Relaxed structures from a DFT study of one Cl2 molecule in amorphous silicon oxycarbide with 9% C and no H (modelled as Si42C10O64)

They can include metastable forms, forms that only their symmetry keeps from distorting, and reference structures, such as a clean host or a free molecule. Many lattices were held, and may come from another functional. Learned potentials proposed many of the starting structures, and made any amorphous part.

A cell of the film with one added Cl2 (10 C, 2 Cl, 64 O and 42 Si atoms), relaxed in r2SCAN+rVV10:
118
Lattice="11.7218 -0.2661 -0.0354 -0.2665 11.6506 -0.3247 -0.0356 -0.3248 11.7668" pbc="T T T"
Si 9.344 10.246 -0.111
O 9.826 6.558 0.36
O 7.291 6.37 0.943
Si 1.516 8.67 0.964
Si 8.993 3.23 1.123
O 10.247 2.196 1.167
O 1.469 10.226 1.381
Si 1.735 0.167 1.543
Si 6.468 1.555 1.516
O 2.942 8.049 1.51
O 9.246 10.095 1.505
Si 8.81 6.29 1.628
O 0.256 7.978 1.713
O 7.683 2.553 1.767
O 6.911 0.101 2.049
O 0.417 0.879 2.142
O 2.964 0.85 2.276
Si 11.194 1.845 2.407
O 5.216 2.035 2.414
C 9.211 4.605 2.426
O 0.138 3.566 2.845
C 9.251 7.556 2.904
Si 8.681 9.421 2.881
Si 11.126 7.453 3.037
O 7.048 9.662 3.025
Si 3.319 8.026 3.091
Si 6.244 11.08 3.15
Si 4.175 1.129 3.276
O 4.622 11.33 3.272
Si 10.884 4.472 3.426
O 11.542 5.944 3.54
O 10.145 1.395 3.555
O 4.794 8.448 3.618
O 2.959 6.591 3.745
O 2.418 9.152 3.752
O 6.847 7.044 3.904
O 9.24 10.298 4.139
Si 8.483 4.009 4.179
O -0.137 8.806 4.176
O 1.125 11.225 4.282
O 7.616 2.645 4.368
Si 8.377 6.86 4.444
O 3.712 1.995 4.577
Si 1.18 9.631 4.596
O 7.011 0.169 4.837
Si 5.715 7.8 4.785
Si 10.438 1.985 5.048
C 10.169 3.772 4.997
O 0.284 1.875 5.328
O 2.824 4.534 5.26
Si 3.12 6.131 5.306
O 5.333 3.931 5.35
Si 7.576 1.503 5.54
C 8.014 5.298 5.489
O 8.991 7.942 5.474
Si 3.841 3.291 5.552
Si 9.389 10.919 5.635
Si 0.751 0.414 5.815
C 4.852 6.626 5.893
O 6.54 8.735 5.878
O 10.969 10.877 5.99
Si 6.093 5.194 6.084
C 9.266 1.069 6.151
O 1.457 9.471 6.169
O 2.05 6.933 6.273
Si 9.561 4.551 6.572
Si 8.022 8.588 6.587
O 6.668 2.091 6.763
O 8.588 10.08 6.802
O 1.714 0.616 7.076
O 3.525 2.877 7.088
Si 2.027 8.341 7.147
O 10.857 5.261 7.364
O 3.596 8.642 7.514
Si 4.592 7.367 7.595
O 8.221 7.485 7.776
Si 9.672 1.659 7.857
C 6.256 4.879 7.92
Si 7.034 3.164 7.954
C 8.89 3.383 7.962
O 1.339 4.084 8.033
O 11.307 1.579 8.056
Si 2.678 3.236 8.433
O 3.774 6.216 8.43
Si 0.958 1.016 8.45
O 5.94 7.548 8.499
O 1.117 8.419 8.476
Cl 5.872 10.94 8.528
Si 0.145 5.016 8.614
Si 7.204 6.443 8.552
O 0.432 11.321 8.992
O 9.062 0.762 9.078
Si 4.759 5.138 9.137
Cl 4.319 -0.016 9.225
O 2.052 1.95 9.203
O 6.457 2.465 9.311
O 1.005 6.099 9.441
O 3.766 3.897 9.451
Si 9.205 4.051 9.708
O 10.841 4.184 9.735
Si 0.619 7.617 9.787
O 10.724 7.364 9.9
C 8.184 5.772 10.016
O 5.393 5.84 10.499
Si 9.451 0.997 10.659
Si 9.385 7.03 10.746
O 11.074 0.935 10.778
Si 0.286 -0.121 10.867
Si 6.869 2.514 10.866
C 8.716 2.716 11.011
O 8.725 8.514 11.049
O 1.356 8.132 11.133
O 10.875 10.051 11.169
Si 6.779 5.42 11.271
O 8.876 -0.34 11.457
O 6.379 3.879 11.589
O 1.64 0.126 11.713
O 6.187 1.278 11.673

A cell of the film with one added Cl2 (10 C, 2 Cl, 64 O and 42 Si atoms), relaxed in r2SCAN+rVV10:
118
Lattice="11.7218 -0.2661 -0.0354 -0.2665 11.6506 -0.3247 -0.0356 -0.3248 11.7668" pbc="T T T"
Si 9.384 10.287 -0.107
Cl 1.738 4.956 0.238
O 9.854 6.591 0.357
O 7.321 6.373 0.946
Si 1.544 8.688 0.96
Si 8.988 3.278 1.133
O 10.178 2.173 1.21
Cl 3.206 4.018 1.193
O 1.457 10.238 1.393
Si 6.467 1.626 1.51
O 2.98 8.092 1.507
O 9.301 10.134 1.51
Si 1.742 0.178 1.556
Si 8.843 6.32 1.629
O 0.293 7.973 1.7
O 7.617 2.702 1.755
O 6.975 0.206 2.079
O 0.413 0.897 2.119
O 2.959 0.832 2.33
Si 11.185 1.849 2.412
O 5.18 2.074 2.379
C 9.249 4.641 2.432
O 0.137 3.569 2.832
C 9.289 7.587 2.903
Si 8.728 9.459 2.883
Si 11.168 7.471 3.03
O 7.094 9.716 3.003
Si 3.358 8.071 3.088
Si 6.303 11.138 3.154
Si 4.188 1.152 3.289
O 4.68 11.377 3.275
Si 10.916 4.496 3.423
O 10.182 1.393 3.594
O -0.14 6.231 3.579
O 4.837 8.481 3.611
O 2.473 9.213 3.747
O 2.981 6.644 3.751
O 6.887 7.084 3.906
O 9.281 10.327 4.149
Si 8.52 4.04 4.181
O -0.086 8.835 4.153
O 1.154 11.267 4.284
O 7.661 2.667 4.358
Si 8.416 6.892 4.446
O 3.747 2.028 4.588
Si 1.22 9.671 4.583
Si 5.753 7.837 4.785
O 7.064 0.194 4.857
C 10.206 3.803 5
Si 10.486 2.018 5.069
O 5.366 3.97 5.349
O 2.858 4.574 5.254
Si 3.152 6.171 5.305
O 0.333 1.917 5.353
Si 7.628 1.538 5.544
C 8.047 5.328 5.49
O 9.028 7.973 5.476
Si 3.873 3.331 5.555
Si 9.432 10.954 5.643
Si 0.794 0.45 5.83
C 4.886 6.665 5.893
O 6.577 8.776 5.879
O 11.012 10.913 5.999
Si 6.126 5.229 6.089
C 9.312 1.105 6.171
O 1.491 9.504 6.157
O 2.086 6.968 6.282
Si 9.593 4.583 6.573
Si 8.061 8.626 6.588
O 6.709 2.134 6.751
O 8.632 10.114 6.805
O 1.762 0.642 7.089
O 3.558 2.924 7.092
Si 2.059 8.383 7.144
O 10.889 5.298 7.361
O 3.628 8.689 7.516
Si 4.622 7.41 7.592
O 8.258 7.521 7.775
Si 9.72 1.694 7.875
C 6.29 4.914 7.929
Si 7.071 3.193 7.955
C 8.927 3.419 7.968
O 1.377 4.131 8.042
O 11.356 1.62 8.07
Si 2.716 3.282 8.443
O 3.808 6.26 8.431
Si 1.012 1.058 8.463
O 5.975 7.597 8.488
O 1.143 8.474 8.469
Si 0.175 5.059 8.611
Si 7.237 6.486 8.551
O 0.466 11.368 9.005
O 9.113 0.803 9.1
Si 4.794 5.188 9.145
O 2.102 1.995 9.209
O 6.499 2.442 9.287
O 1.026 6.156 9.428
O 3.813 3.939 9.454
Si 9.236 4.095 9.712
O 10.873 4.234 9.74
Si 0.642 7.673 9.78
O 10.749 7.415 9.901
C 8.214 5.817 10.016
O 5.422 5.912 10.499
Si 9.496 1.042 10.683
Si 9.412 7.072 10.749
O 11.121 0.987 10.819
Si 6.896 2.537 10.845
Si 0.327 -0.076 10.88
C 8.744 2.761 11.016
O 1.389 8.172 11.126
O 8.753 8.554 11.062
O 10.909 10.089 11.163
Si 6.805 5.458 11.261
O 8.912 -0.301 11.466
O 6.38 3.914 11.52
O 1.685 0.145 11.728
O 6.212 1.305 11.663

A cell of the film with one added Cl2 (10 C, 2 Cl, 64 O and 42 Si atoms), relaxed in r2SCAN+rVV10:
118
Lattice="11.7218 -0.2661 -0.0354 -0.2665 11.6506 -0.3247 -0.0356 -0.3248 11.7668" pbc="T T T"
Si 9.323 10.207 -0.128
O 9.908 6.535 0.331
Cl 5.317 8.212 0.593
O 7.431 6.252 0.871
Si 1.358 8.74 1.027
O 10.382 2.268 1.113
Si 9.047 3.19 1.09
Cl 4.761 6.461 1.357
O 1.421 10.295 1.41
Si 1.758 0.22 1.522
Si 6.514 1.494 1.494
O 9.182 10.071 1.485
Si 8.899 6.245 1.601
O 7.8 2.403 1.737
O 2.692 8.082 1.659
O 0.057 8.14 1.761
O 6.862 0.006 2.004
O 3.045 0.882 2.171
O 0.498 0.959 2.185
Si 11.259 1.915 2.4
O 5.3 2.03 2.424
C 9.244 4.57 2.406
O 0.203 3.621 2.877
C 9.196 7.532 2.903
Si 8.64 9.399 2.871
Si 11.047 7.491 3.113
O 7.012 9.63 3.061
Si 6.208 11.049 3.14
Si 4.2 1.147 3.242
Si 3.209 8.031 3.19
O 4.595 11.332 3.275
Si 10.899 4.491 3.434
O 10.164 1.455 3.504
O 11.522 5.979 3.54
O 4.695 8.477 3.694
O 2.869 6.586 3.828
O 6.764 7.049 3.908
O 2.36 9.154 3.905
O 9.235 10.294 4.104
Si 8.49 4.011 4.155
O 7.615 2.652 4.333
O -0.21 8.793 4.293
O 1.076 11.214 4.306
Si 8.3 6.853 4.424
O 3.683 2.012 4.522
Si 1.1 9.635 4.702
O 7.005 0.174 4.793
Si 5.65 7.805 4.815
Si 10.43 1.999 5.02
C 10.166 3.787 4.992
O 0.272 1.892 5.326
O 5.302 3.921 5.321
O 2.785 4.523 5.309
Si 3.077 6.12 5.374
O 8.913 7.948 5.44
Si 7.572 1.504 5.497
Si 3.814 3.277 5.539
C 7.988 5.29 5.461
Si 9.368 10.912 5.603
Si 0.722 0.432 5.823
C 4.822 6.606 5.918
O 6.479 8.738 5.909
O 10.941 10.887 5.992
C 9.258 1.066 6.106
Si 6.075 5.175 6.056
O 1.389 9.48 6.275
O 2.024 6.931 6.354
Si 9.556 4.55 6.565
Si 7.979 8.59 6.582
O 6.663 2.073 6.729
O 8.559 10.081 6.767
O 1.7 0.613 7.074
O 3.512 2.821 7.066
Si 2.022 8.349 7.211
O 10.853 5.252 7.368
O 3.603 8.638 7.547
Si 4.586 7.35 7.619
Si 9.663 1.635 7.82
O 8.206 7.475 7.758
Si 7.035 3.136 7.927
C 8.89 3.357 7.934
C 6.26 4.845 7.878
O 11.292 1.548 8.045
O 1.35 4.083 8.017
Si 2.668 3.2 8.412
Si 0.947 0.992 8.455
O 3.781 6.187 8.451
Si 7.204 6.417 8.537
O 5.943 7.532 8.509
Si 0.153 5.003 8.61
O 1.161 8.428 8.567
O 9.026 0.73 9.026
O 0.424 11.283 8.979
Si 4.778 5.072 9.081
O 2.03 1.936 9.201
O 6.459 2.418 9.282
O 3.78 3.844 9.415
O 0.995 6.082 9.466
Si 9.224 4.006 9.677
O 10.857 4.129 9.714
O 10.705 7.353 9.849
Si 0.603 7.597 9.826
C 8.224 5.72 9.973
O 5.485 5.732 10.406
Si 9.43 0.948 10.604
O 11.046 0.886 10.734
Si 9.399 6.988 10.727
Si 6.879 2.457 10.838
Si 0.269 -0.158 10.851
C 8.725 2.669 10.979
O 8.718 8.465 11.038
Si 6.849 5.327 11.224
O 1.262 8.12 11.207
O 10.861 10.022 11.178
O 8.857 -0.383 11.417
O 6.399 3.807 11.591
O 1.614 0.134 11.691
O 6.202 1.224 11.654
